Relaxed structures from a DFT study of S substituting for Cu at the metastable form of the coincidence interface of Al-terminated θ-CuAl2(001) with N-terminated WC-type TaN(0001)

They can include metastable forms and reference structures, such as a clean host or a free molecule. Learned potentials proposed many of the starting structures, and made any amorphous part.

A periodic cell (Al70Cu34N60STa45), relaxed in r2SCAN with the first 48 atoms held:
210
Lattice="6.0007 6.0007 0 -12.0015 6.0007 0 1.5466 -1.2578 23.6513" pbc="T T T"
Al -7.892 7.924 0.047
Al -6.105 5.568 0.12
Cu -2.652 1.959 0.206
Cu -4.352 3.866 0.343
Cu -5.018 10.538 0.312
Cu 1.978 3.51 0.372
Ta -8.828 6.54 19.531
Ta 0.406 1.334 19.592
Ta -2.414 2.139 19.618
Ta -5.202 2.934 19.637
Ta 2.379 3.336 19.554
Ta -8.042 3.743 19.617
Ta -0.398 4.147 19.63
Ta 4.409 5.306 19.619
Ta -6.038 5.78 19.596
Ta 1.585 6.112 19.632
Ta -4.007 7.711 19.58
Ta -6.847 8.548 19.637
Ta -4.772 10.523 19.595
Ta -3.206 4.921 19.688
Ta -1.187 6.921 19.667
N 3.502 2.132 20.94
N -4.922 4.561 20.943
N -5.625 7.399 20.919
N 1.612 0.13 20.959
N -1.195 0.928 21.035
N -3.982 1.686 20.997
N 0.813 2.938 20.982
N -1.954 3.702 20.976
N 5.672 4.163 21.024
N 2.797 4.888 21.023
N -7.68 5.395 20.961
N 0.007 5.747 20.972
N -2.795 6.582 20.977
N -3.623 9.255 21.001
N -0.79 8.56 21.191
Al 0.096 -0.261 22.008
Al -0.747 2.615 22.022
Al -6.528 4.344 21.976
Al 3.145 6.457 22.017
Al -2.45 8.074 22.05
Al -5.279 8.895 21.996
Al 3.174 0.556 22.096
Al 2.391 3.307 22.133
Cu -4.434 6.116 22.146
Al 0.831 8.003 22.429
Cu -2.296 4.646 22.769
Al 0.194 5.395 22.819
Cu -0.273 2.616 0.245
Cu 0.565 7.708 0.618
Cu 4.32 4.418 0.676
Cu -1.986 4.699 0.68
Cu -8.532 5.164 0.69
Cu -5.396 7.982 0.734
Al -10.375 6.828 1.004
Al 2.262 5.94 1.403
Al -3.281 8.931 1.642
Al -3.933 6.044 1.723
Al -1.106 0.739 1.78
Al 0.106 4.315 2.143
Al -1.317 6.951 2.074
Al -5.969 3.796 2.244
Al -3.162 2.748 2.322
Al -7.19 6.728 2.29
Al -8.904 8.75 2.396
Al -6.001 9.883 2.395
Cu 0.777 1.967 2.98
Cu -8.141 4.613 3.107
Cu -2.183 4.857 3.164
Cu 3.88 4.88 3.165
Cu 0.806 7.608 3.213
Cu -5.117 7.709 3.183
Al -9.266 6.716 4.204
Al -1.218 2.756 4.332
Al 5.887 5.793 4.351
Al -3.142 6.818 4.436
Al 2.868 6.796 4.41
Al -4.197 9.791 4.389
Al -4.284 3.789 4.505
Al 1.714 3.92 4.497
Al -6.125 5.658 4.472
Al -7.285 8.661 4.509
Al -1.221 8.68 4.485
Al -0.178 5.748 4.616
Cu 0.8 1.785 5.499
Cu -8.259 4.786 5.513
Cu -2.247 4.76 5.587
Cu 3.803 4.78 5.616
Cu -5.188 7.8 5.564
Cu 0.822 7.766 5.775
Al 2.828 2.646 6.644
Al -3.029 2.688 6.649
Al -1.151 0.785 6.675
Al -4.319 5.726 6.727
Al -10.266 5.858 6.673
Al -7.231 6.803 6.727
Al -0.229 3.647 6.813
Al -6.313 3.85 6.781
Al -1.34 6.786 6.846
Al -3.214 8.781 6.811
Al -6.276 9.825 6.768
Al 1.871 5.655 6.904
Cu -2.229 4.738 8.049
Cu -8.38 4.838 7.957
Cu -5.253 7.839 8.003
Al 0.843 7.881 8.285
Cu -1.69 2.086 8.765
Al -5.093 10.712 8.933
Al 0.565 1.426 8.975
Al 4.202 5.486 9.007
Al -6.1 5.575 9.007
Al -8.748 6.958 8.996
Al 2.326 3.512 9.078
Al -3.37 6.668 9.073
Cu -7.094 8.948 9.171
Cu -1.05 9.173 9.201
S -3.562 3.213 9.278
Cu -0.167 4.032 9.303
Cu -0.927 6.574 9.343
Cu 1.669 5.871 9.366
Cu -3.474 9.076 9.369
Al -0.042 -0.205 11.23
Al -9.191 4.897 11.179
Al -7.211 6.96 11.208
Al -2.283 8.032 11.22
Al -5.196 8.947 11.194
Al 1.999 1.719 11.277
Al -0.813 2.602 11.269
Al 4.011 3.741 11.277
Al -6.345 4.117 11.324
Al 1.191 4.531 11.334
Al -1.557 5.26 11.283
Al -4.406 6.054 11.344
Al 3.124 6.542 11.293
Al 0.482 7.269 11.268
N -1.212 0.953 12.302
N -7.617 5.321 12.289
N -10.394 6.112 12.318
N -5.594 7.348 12.267
N -8.394 8.126 12.336
N -6.383 10.144 12.317
N 0.826 2.912 12.365
N -1.928 3.741 12.389
N -4.855 4.571 12.408
N 2.822 4.899 12.374
N 0.019 5.712 12.411
N -2.776 6.516 12.359
N 1.99 7.658 12.4
N -0.772 8.495 12.35
N -3.593 9.325 12.366
Ta 0.397 1.329 13.809
Ta -2.416 2.148 13.774
Ta -5.178 2.925 13.784
Ta 2.412 3.319 13.826
Ta -8.001 3.72 13.804
Ta -0.391 4.124 13.842
Ta -3.199 4.908 13.785
Ta 4.406 5.336 13.812
Ta -6.01 5.735 13.804
Ta 1.609 6.119 13.845
Ta -8.8 6.521 13.793
Ta -1.192 6.921 13.837
Ta -3.993 7.731 13.802
Ta -6.792 8.532 13.795
Ta -4.795 10.528 13.795
N 1.597 0.126 15.231
N -1.208 0.937 15.241
N -4.001 1.735 15.249
N 3.606 2.127 15.233
N -2.008 3.731 15.249
N 5.602 4.132 15.235
N -4.804 4.532 15.238
N -7.607 5.324 15.236
N -5.601 7.336 15.236
N -3.6 9.329 15.237
N 0.8 2.923 15.253
N 2.81 4.929 15.256
N -0.006 5.735 15.278
N -2.804 6.524 15.252
N -0.796 8.532 15.252
Ta 0.393 1.327 16.697
Ta -2.404 2.131 16.71
Ta -5.203 2.931 16.717
Ta 2.4 3.33 16.697
Ta -7.997 3.722 16.705
Ta -0.406 4.13 16.724
Ta -3.204 4.928 16.724
Ta 4.403 5.332 16.708
Ta -6.001 5.729 16.7
Ta 1.599 6.133 16.725
Ta -8.802 6.525 16.68
Ta -1.201 6.93 16.732
Ta -3.999 7.722 16.701
Ta -6.799 8.531 16.699
Ta -4.801 10.525 16.696
N 1.583 0.132 18.108
N -1.208 0.93 18.131
N 3.592 2.138 18.105
N 0.788 2.928 18.12
N 5.596 4.132 18.135
N 2.804 4.937 18.133
N -7.612 5.332 18.118
N -5.622 7.345 18.118
N -3.603 9.328 18.123
N -4.01 1.739 18.153
N -2.015 3.735 18.159
N -4.81 4.535 18.157
N -0.008 5.739 18.158
N -2.799 6.516 18.159
N -0.804 8.538 18.155

A periodic cell (Al70Cu34N60STa45), relaxed in r2SCAN with the first 48 atoms held:
210
Lattice="6.0007 6.0007 0 -12.0015 6.0007 0 1.5466 -1.2578 23.6513" pbc="T T T"
Al -7.892 7.924 0.047
Al -6.105 5.568 0.12
Cu -2.652 1.959 0.206
Cu -4.352 3.866 0.343
Cu -5.018 10.538 0.312
Cu 1.978 3.51 0.372
Ta -8.828 6.54 19.531
Ta 0.406 1.334 19.592
Ta -2.414 2.139 19.618
Ta -5.202 2.934 19.637
Ta 2.379 3.336 19.554
Ta -8.042 3.743 19.617
Ta -0.398 4.147 19.63
Ta 4.409 5.306 19.619
Ta -6.038 5.78 19.596
Ta 1.585 6.112 19.632
Ta -4.007 7.711 19.58
Ta -6.847 8.548 19.637
Ta -4.772 10.523 19.595
Ta -3.206 4.921 19.688
Ta -1.187 6.921 19.667
N 3.502 2.132 20.94
N -4.922 4.561 20.943
N -5.625 7.399 20.919
N 1.612 0.13 20.959
N -1.195 0.928 21.035
N -3.982 1.686 20.997
N 0.813 2.938 20.982
N -1.954 3.702 20.976
N 5.672 4.163 21.024
N 2.797 4.888 21.023
N -7.68 5.395 20.961
N 0.007 5.747 20.972
N -2.795 6.582 20.977
N -3.623 9.255 21.001
N -0.79 8.56 21.191
Al 0.096 -0.261 22.008
Al -0.747 2.615 22.022
Al -6.528 4.344 21.976
Al 3.145 6.457 22.017
Al -2.45 8.074 22.05
Al -5.279 8.895 21.996
Al 3.174 0.556 22.096
Al 2.391 3.307 22.133
Cu -4.434 6.116 22.146
Al 0.831 8.003 22.429
Cu -2.296 4.646 22.769
Al 0.194 5.395 22.819
Cu -0.269 2.622 0.237
Cu 0.586 7.698 0.622
Cu 4.344 4.399 0.672
Cu -1.967 4.694 0.679
Cu -8.52 5.167 0.698
Cu -5.36 7.964 0.726
Al -10.355 6.827 0.98
Al 2.305 5.936 1.399
Al -3.249 8.933 1.632
Al -1.063 0.717 1.73
Al -3.901 6.025 1.723
Al 0.151 4.324 2.128
Al -1.287 6.956 2.09
Al -3.118 2.758 2.325
Al -5.88 3.793 2.283
Al -7.142 6.731 2.294
Al -8.867 8.744 2.384
Al -5.967 9.844 2.391
Cu 0.818 1.964 2.949
Cu -8.062 4.594 3.109
Cu 3.933 4.873 3.135
Cu -2.117 4.847 3.169
Cu 0.865 7.575 3.205
Cu -5.054 7.693 3.185
Al -9.211 6.685 4.165
Al -1.142 2.745 4.327
Al 5.948 5.797 4.304
Al -3.07 6.802 4.439
Al 2.939 6.777 4.389
Al -4.13 9.789 4.37
Al -4.201 3.754 4.547
Al 1.775 3.914 4.481
Al -6.046 5.646 4.49
Al -7.225 8.624 4.497
Al -1.139 8.662 4.514
Al -0.107 5.726 4.617
Cu 0.89 1.774 5.459
Cu -8.182 4.78 5.515
Cu -2.159 4.725 5.594
Cu 3.893 4.749 5.56
Cu -5.115 7.794 5.565
Cu 0.914 7.733 5.767
Al 2.885 2.68 6.644
Al -10.207 5.837 6.633
Al -1.013 0.7 6.688
Al -2.868 2.594 6.661
Al -4.226 5.73 6.726
Al -7.202 6.841 6.73
Al -0.095 3.637 6.823
Al -6.218 3.851 6.81
Al -1.263 6.77 6.837
Al -3.127 8.774 6.791
Al -6.226 9.812 6.761
Al 2.008 5.627 6.894
Cu -8.326 4.846 7.948
Cu -2.155 4.741 8.038
Cu -5.169 7.901 7.996
Al 0.926 7.83 8.26
Cu -4.568 4.324 8.943
Al -5.018 10.69 8.935
Al 0.277 1.501 8.985
Al 4.228 5.4 8.977
Al -8.967 6.913 9
S -3.003 2.72 9.086
Al 2.265 3.469 9.068
Al -6.313 5.907 9.08
Al -3.352 6.624 9.086
Cu -7.113 8.856 9.152
Cu -0.883 9.234 9.206
Cu -0.197 4.02 9.324
Cu -0.898 6.598 9.336
Cu -3.338 9.046 9.336
Cu 1.715 5.856 9.364
Al -9.21 4.909 11.177
Al 5.936 5.793 11.206
Al -7.239 6.968 11.24
Al -2.28 8.036 11.228
Al -5.197 8.942 11.165
Al 1.976 1.719 11.277
Al -0.81 2.617 11.302
Al 4.004 3.726 11.259
Al -6.35 4.143 11.327
Al 1.182 4.529 11.332
Al -1.568 5.263 11.272
Al -4.424 6.061 11.347
Al 3.107 6.518 11.307
Al 0.465 7.283 11.271
N 1.577 0.122 12.32
N -1.237 0.957 12.294
N 3.589 2.129 12.337
N 5.6 4.146 12.31
N -7.638 5.325 12.309
N -5.603 7.36 12.287
N 0.818 2.916 12.374
N -1.946 3.749 12.391
N -4.871 4.584 12.417
N 2.81 4.892 12.374
N 0.008 5.714 12.407
N -2.788 6.517 12.356
N 1.976 7.663 12.392
N -0.784 8.507 12.356
N -3.607 9.33 12.353
Ta 0.38 1.331 13.809
Ta -2.432 2.152 13.773
Ta -5.192 2.932 13.786
Ta 2.4 3.322 13.829
Ta -8.015 3.726 13.804
Ta -0.404 4.129 13.844
Ta -3.211 4.915 13.787
Ta 4.391 5.338 13.81
Ta -6.024 5.743 13.812
Ta 1.595 6.123 13.844
Ta -8.818 6.525 13.796
Ta -1.204 6.925 13.837
Ta -4.005 7.738 13.801
Ta -6.804 8.539 13.796
Ta -4.812 10.533 13.79
N 1.583 0.129 15.231
N -1.22 0.939 15.241
N -4.012 1.738 15.249
N 3.595 2.131 15.235
N -2.018 3.735 15.25
N 5.591 4.136 15.235
N -4.815 4.537 15.241
N -7.62 5.328 15.238
N -5.61 7.342 15.239
N -3.612 9.333 15.237
N 0.789 2.926 15.254
N 2.799 4.932 15.256
N -0.015 5.739 15.278
N -2.813 6.528 15.253
N -0.806 8.535 15.252
Ta 0.385 1.329 16.697
Ta -2.411 2.133 16.71
Ta -5.21 2.933 16.718
Ta 2.392 3.332 16.698
Ta -8.004 3.725 16.705
Ta -0.413 4.132 16.725
Ta -3.211 4.93 16.724
Ta 4.395 5.334 16.707
Ta -6.008 5.731 16.702
Ta 1.592 6.136 16.725
Ta -8.81 6.527 16.681
Ta -1.207 6.932 16.732
Ta -4.005 7.725 16.701
Ta -6.806 8.533 16.7
Ta -4.808 10.527 16.695
N 1.579 0.133 18.108
N -1.212 0.931 18.131
N 3.588 2.139 18.106
N 0.784 2.929 18.121
N 5.592 4.133 18.135
N 2.8 4.938 18.133
N -7.616 5.333 18.118
N -5.625 7.347 18.119
N -3.607 9.33 18.123
N -4.014 1.74 18.153
N -2.019 3.736 18.159
N -4.814 4.537 18.158
N -0.012 5.74 18.158
N -2.802 6.517 18.159
N -0.808 8.539 18.156

A periodic cell (Al70Cu34N60STa45), relaxed in r2SCAN with the first 48 atoms held:
210
Lattice="6.0007 6.0007 0 -12.0015 6.0007 0 1.5466 -1.2578 23.6513" pbc="T T T"
Al -7.892 7.924 0.047
Al -6.105 5.568 0.12
Cu -2.652 1.959 0.206
Cu -4.352 3.866 0.343
Cu -5.018 10.538 0.312
Cu 1.978 3.51 0.372
Ta -8.828 6.54 19.531
Ta 0.406 1.334 19.592
Ta -2.414 2.139 19.618
Ta -5.202 2.934 19.637
Ta 2.379 3.336 19.554
Ta -8.042 3.743 19.617
Ta -0.398 4.147 19.63
Ta 4.409 5.306 19.619
Ta -6.038 5.78 19.596
Ta 1.585 6.112 19.632
Ta -4.007 7.711 19.58
Ta -6.847 8.548 19.637
Ta -4.772 10.523 19.595
Ta -3.206 4.921 19.688
Ta -1.187 6.921 19.667
N 3.502 2.132 20.94
N -4.922 4.561 20.943
N -5.625 7.399 20.919
N 1.612 0.13 20.959
N -1.195 0.928 21.035
N -3.982 1.686 20.997
N 0.813 2.938 20.982
N -1.954 3.702 20.976
N 5.672 4.163 21.024
N 2.797 4.888 21.023
N -7.68 5.395 20.961
N 0.007 5.747 20.972
N -2.795 6.582 20.977
N -3.623 9.255 21.001
N -0.79 8.56 21.191
Al 0.096 -0.261 22.008
Al -0.747 2.615 22.022
Al -6.528 4.344 21.976
Al 3.145 6.457 22.017
Al -2.45 8.074 22.05
Al -5.279 8.895 21.996
Al 3.174 0.556 22.096
Al 2.391 3.307 22.133
Cu -4.434 6.116 22.146
Al 0.831 8.003 22.429
Cu -2.296 4.646 22.769
Al 0.194 5.395 22.819
Cu -0.27 2.61 0.234
Cu 0.598 7.694 0.611
Cu 4.342 4.404 0.682
Cu -1.976 4.694 0.667
Cu -8.528 5.168 0.692
Cu -5.393 7.984 0.738
Al -10.363 6.834 1.004
Al 2.305 5.927 1.392
Al -3.275 8.935 1.635
Al -3.915 6.05 1.72
Al -1.065 0.717 1.767
Al -1.295 6.962 2.045
Al 0.146 4.306 2.107
Al -5.924 3.808 2.249
Al -3.09 2.759 2.322
Al -7.164 6.738 2.291
Al -8.881 8.764 2.391
Al -5.966 9.899 2.412
Cu 0.809 1.959 3.004
Cu -8.1 4.603 3.097
Cu -2.119 4.872 3.135
Cu 3.917 4.887 3.182
Cu 0.851 7.605 3.157
Cu -5.087 7.716 3.202
Al -9.204 6.731 4.188
Al -1.178 2.768 4.365
Al 5.931 5.803 4.391
Al -3.112 6.816 4.434
Al 2.907 6.801 4.427
Al -4.149 9.805 4.394
Al -4.218 3.797 4.471
Al 1.797 3.92 4.51
Al -6.056 5.663 4.46
Al -7.248 8.676 4.526
Al -1.18 8.667 4.473
Al -0.113 5.735 4.555
Cu 0.833 1.813 5.529
Cu -8.171 4.771 5.497
Cu -2.16 4.786 5.54
Cu -5.16 7.793 5.604
Cu 3.901 4.79 5.665
Cu 0.852 7.737 5.677
Al -10.121 5.91 6.601
Al -6.027 9.961 6.64
Al -1.218 0.912 6.668
Al 2.888 2.665 6.658
Al -3.09 2.822 6.686
Al -4.223 5.698 6.718
Al -7.213 6.765 6.682
Al -0.142 3.705 6.833
Al -6.196 3.816 6.765
Al -1.262 6.796 6.818
Al -3.152 8.792 6.801
Al 1.934 5.632 6.863
Cu -8.254 4.841 7.958
Cu -2.134 4.752 8.015
Cu -5.194 7.871 8.014
Al 0.959 7.772 8.199
Cu -4.329 4.008 8.736
Al -4.881 10.838 8.881
Al 0.245 1.52 8.98
Cu -2.329 2.052 8.956
Al 2.136 3.516 9.04
Al 4.245 5.493 8.96
Al -8.93 6.945 8.97
Al -6.133 5.647 9.076
Al -3.377 6.562 9.097
Cu -0.786 9.174 9.209
Cu -0.283 4.011 9.341
Cu -0.911 6.599 9.326
Cu -3.288 9.051 9.331
Cu 1.755 5.925 9.367
S -6.799 8.502 9.622
Al 3.945 3.795 11.233
Al -9.195 4.912 11.182
Al 5.947 5.788 11.215
Al -2.258 8.009 11.215
Al -5.112 8.939 11.239
Al 1.969 1.74 11.256
Al -0.892 2.595 11.261
Al -6.335 4.124 11.342
Al 1.165 4.547 11.323
Al -1.582 5.241 11.262
Al 3.129 6.617 11.274
Al -7.208 6.871 11.273
Al 0.476 7.291 11.26
Al -4.422 6.046 11.362
N -1.222 0.942 12.32
N -7.631 5.302 12.33
N -10.41 6.12 12.311
N -5.588 7.345 12.301
N -8.394 8.127 12.306
N -6.394 10.134 12.273
N 0.804 2.918 12.357
N -1.95 3.748 12.412
N -4.862 4.573 12.43
N 2.805 4.923 12.368
N 0.003 5.72 12.403
N -2.783 6.512 12.36
N 1.972 7.672 12.408
N -0.781 8.504 12.361
N -3.589 9.334 12.378
Ta 0.386 1.331 13.803
Ta -2.425 2.148 13.783
Ta -5.187 2.927 13.795
Ta 2.404 3.323 13.813
Ta -0.398 4.125 13.84
Ta -3.204 4.91 13.796
Ta 4.396 5.336 13.804
Ta -6.015 5.737 13.825
Ta 1.599 6.122 13.841
Ta -8.813 6.527 13.792
Ta -1.198 6.92 13.837
Ta -3.997 7.731 13.812
Ta -6.802 8.537 13.78
Ta -2.008 9.721 13.816
Ta -4.808 10.535 13.792
N 1.588 0.13 15.229
N -1.214 0.936 15.24
N 3.599 2.131 15.226
N 0.794 2.925 15.249
N 5.594 4.132 15.229
N -4.81 4.533 15.249
N -7.617 5.327 15.244
N -5.607 7.342 15.241
N -3.609 9.332 15.242
N -4.009 1.735 15.255
N -2.013 3.733 15.255
N 2.802 4.93 15.251
N -0.011 5.736 15.279
N -2.808 6.525 15.258
N -0.803 8.532 15.258
Ta 0.389 1.328 16.695
Ta -2.408 2.131 16.712
Ta -5.207 2.931 16.721
Ta 2.396 3.331 16.693
Ta -8.002 3.724 16.709
Ta -0.409 4.131 16.724
Ta -3.207 4.928 16.728
Ta 4.398 5.332 16.704
Ta -6.006 5.731 16.706
Ta 1.595 6.133 16.724
Ta -8.808 6.527 16.679
Ta -1.204 6.93 16.733
Ta -4.003 7.724 16.705
Ta -6.805 8.533 16.696
Ta -4.807 10.527 16.694
N 1.58 0.133 18.108
N -1.21 0.93 18.131
N 3.589 2.139 18.104
N 0.787 2.928 18.119
N 5.593 4.133 18.134
N 2.802 4.937 18.132
N -7.615 5.333 18.12
N -5.625 7.347 18.12
N -3.606 9.329 18.125
N -4.012 1.739 18.154
N -2.017 3.736 18.16
N -4.812 4.536 18.16
N -0.01 5.739 18.158
N -2.8 6.516 18.161
N -0.807 8.538 18.158

A periodic cell (Al70Cu34N60STa45), relaxed in r2SCAN with the first 48 atoms held:
210
Lattice="6.0007 6.0007 0 -12.0015 6.0007 0 1.5466 -1.2578 23.6513" pbc="T T T"
Al -7.892 7.924 0.047
Al -6.105 5.568 0.12
Cu -2.652 1.959 0.206
Cu -4.352 3.866 0.343
Cu -5.018 10.538 0.312
Cu 1.978 3.51 0.372
Ta -8.828 6.54 19.531
Ta 0.406 1.334 19.592
Ta -2.414 2.139 19.618
Ta -5.202 2.934 19.637
Ta 2.379 3.336 19.554
Ta -8.042 3.743 19.617
Ta -0.398 4.147 19.63
Ta 4.409 5.306 19.619
Ta -6.038 5.78 19.596
Ta 1.585 6.112 19.632
Ta -4.007 7.711 19.58
Ta -6.847 8.548 19.637
Ta -4.772 10.523 19.595
Ta -3.206 4.921 19.688
Ta -1.187 6.921 19.667
N 3.502 2.132 20.94
N -4.922 4.561 20.943
N -5.625 7.399 20.919
N 1.612 0.13 20.959
N -1.195 0.928 21.035
N -3.982 1.686 20.997
N 0.813 2.938 20.982
N -1.954 3.702 20.976
N 5.672 4.163 21.024
N 2.797 4.888 21.023
N -7.68 5.395 20.961
N 0.007 5.747 20.972
N -2.795 6.582 20.977
N -3.623 9.255 21.001
N -0.79 8.56 21.191
Al 0.096 -0.261 22.008
Al -0.747 2.615 22.022
Al -6.528 4.344 21.976
Al 3.145 6.457 22.017
Al -2.45 8.074 22.05
Al -5.279 8.895 21.996
Al 3.174 0.556 22.096
Al 2.391 3.307 22.133
Cu -4.434 6.116 22.146
Al 0.831 8.003 22.429
Cu -2.296 4.646 22.769
Al 0.194 5.395 22.819
Cu -0.268 2.603 0.208
Cu 0.594 7.703 0.609
Cu 4.341 4.419 0.692
Cu -1.972 4.702 0.655
Cu -8.517 5.192 0.7
Cu -5.367 7.995 0.723
Al -10.366 6.836 0.991
Al 2.299 5.934 1.417
Al -3.894 6.06 1.699
Al -3.257 8.967 1.653
Al -1.071 0.755 1.793
Al 0.137 4.286 2.077
Al -1.277 6.991 2.063
Al -3.06 2.79 2.319
Al -5.891 3.851 2.263
Al -7.127 6.758 2.295
Al -8.859 8.764 2.383
Al -5.958 9.901 2.413
Cu 0.836 1.967 2.974
Cu -8.062 4.641 3.106
Cu -2.102 4.892 3.131
Cu 0.893 7.65 3.145
Cu 3.934 4.894 3.19
Cu -5.047 7.728 3.181
Al -9.211 6.74 4.207
Al -1.143 2.772 4.304
Al 1.819 3.936 4.441
Al 5.948 5.816 4.381
Al 2.942 6.832 4.428
Al -3.035 6.861 4.407
Al -4.117 9.843 4.373
Al -4.168 3.825 4.503
Al -6.026 5.695 4.487
Al -0.075 5.793 4.482
Al -7.229 8.68 4.524
Al -1.126 8.707 4.474
Cu 0.862 1.804 5.52
Cu -8.151 4.836 5.503
Cu -2.098 4.82 5.553
Cu -5.097 7.832 5.551
Cu 3.912 4.816 5.651
Cu 0.92 7.775 5.679
Al -0.007 3.857 6.577
Al -1.148 0.904 6.701
Al 2.865 2.716 6.673
Al -2.999 2.832 6.72
Al -6.13 3.864 6.741
Al -4.159 5.768 6.677
Al -10.186 5.852 6.677
Al -3.095 8.815 6.726
Al -1.132 6.828 6.8
Al -7.154 6.88 6.761
Al -6.176 9.819 6.776
Al 1.979 5.669 6.885
Cu -8.206 4.832 7.921
Cu -1.994 4.792 8
Cu -5.058 7.875 7.987
Al 1.034 7.816 8.264
Cu -4.31 4.14 8.635
Cu -2.339 1.668 8.897
Al 4.341 5.215 8.927
Al -4.894 10.553 8.946
Al 0.326 1.246 9.009
Al -8.887 6.862 9.007
Al 2.283 3.446 9.103
Al -6.143 5.844 9.095
Al -3.365 6.507 9.134
Cu -6.658 3.346 9.181
Cu -7.02 8.702 9.187
Cu -0.964 6.823 9.329
Cu -3.122 8.973 9.264
Cu 1.875 5.901 9.371
S -0.476 4.049 9.627
Al -9.213 4.906 11.186
Al 5.947 5.751 11.242
Al -7.229 6.961 11.236
Al -5.18 8.919 11.175
Al 1.95 1.735 11.256
Al -0.927 2.508 11.283
Al 4 3.732 11.254
Al 1.243 4.556 11.331
Al -1.638 5.314 11.314
Al 3.144 6.589 11.277
Al 0.484 7.294 11.255
Al -2.283 8.037 11.253
Al -6.348 4.144 11.354
Al -4.434 6.057 11.378
N 1.579 0.119 12.318
N 3.585 2.125 12.331
N 0.775 2.92 12.318
N -7.639 5.324 12.308
N -5.604 7.354 12.31
N -3.605 9.319 12.347
N -6.398 10.128 12.323
N -1.226 0.912 12.352
N -1.957 3.742 12.383
N -4.868 4.577 12.433
N 2.828 4.907 12.386
N -0.003 5.709 12.37
N -2.798 6.526 12.389
N 1.973 7.662 12.408
N -0.785 8.508 12.364
Ta 0.379 1.328 13.807
Ta -2.435 2.143 13.787
Ta -5.194 2.926 13.795
Ta 2.392 3.318 13.816
Ta -0.409 4.122 13.824
Ta -3.213 4.908 13.8
Ta 4.39 5.327 13.824
Ta -6.027 5.74 13.823
Ta 1.592 6.116 13.838
Ta -8.821 6.524 13.794
Ta -1.202 6.922 13.843
Ta -4.007 7.735 13.816
Ta -6.807 8.533 13.799
Ta -2.016 9.725 13.81
Ta -4.812 10.528 13.796
N 1.582 0.127 15.232
N -1.22 0.934 15.247
N 3.589 2.129 15.231
N 0.784 2.925 15.247
N -2.018 3.731 15.25
N 5.591 4.13 15.241
N -4.816 4.533 15.248
N -7.622 5.326 15.242
N -5.612 7.34 15.246
N -3.612 9.331 15.243
N -4.015 1.732 15.252
N 2.794 4.927 15.257
N -0.017 5.732 15.273
N -2.813 6.525 15.261
N -0.807 8.533 15.256
Ta 0.384 1.328 16.696
Ta -2.412 2.13 16.713
Ta -5.21 2.93 16.722
Ta 2.389 3.33 16.695
Ta -8.005 3.723 16.709
Ta -0.414 4.13 16.721
Ta -3.211 4.927 16.729
Ta 4.394 5.33 16.711
Ta -6.01 5.729 16.706
Ta 1.591 6.132 16.724
Ta -8.812 6.526 16.681
Ta -1.207 6.929 16.734
Ta -4.006 7.723 16.706
Ta -6.809 8.531 16.702
Ta -4.809 10.526 16.697
N 1.578 0.133 18.109
N -1.212 0.93 18.133
N 3.586 2.139 18.106
N 0.783 2.928 18.12
N 5.592 4.132 18.137
N 2.798 4.936 18.133
N -7.617 5.332 18.12
N -5.627 7.347 18.121
N -3.607 9.329 18.125
N -4.014 1.738 18.154
N -2.019 3.735 18.16
N -4.814 4.535 18.16
N -0.012 5.738 18.158
N -2.802 6.516 18.161
N -0.809 8.537 18.158
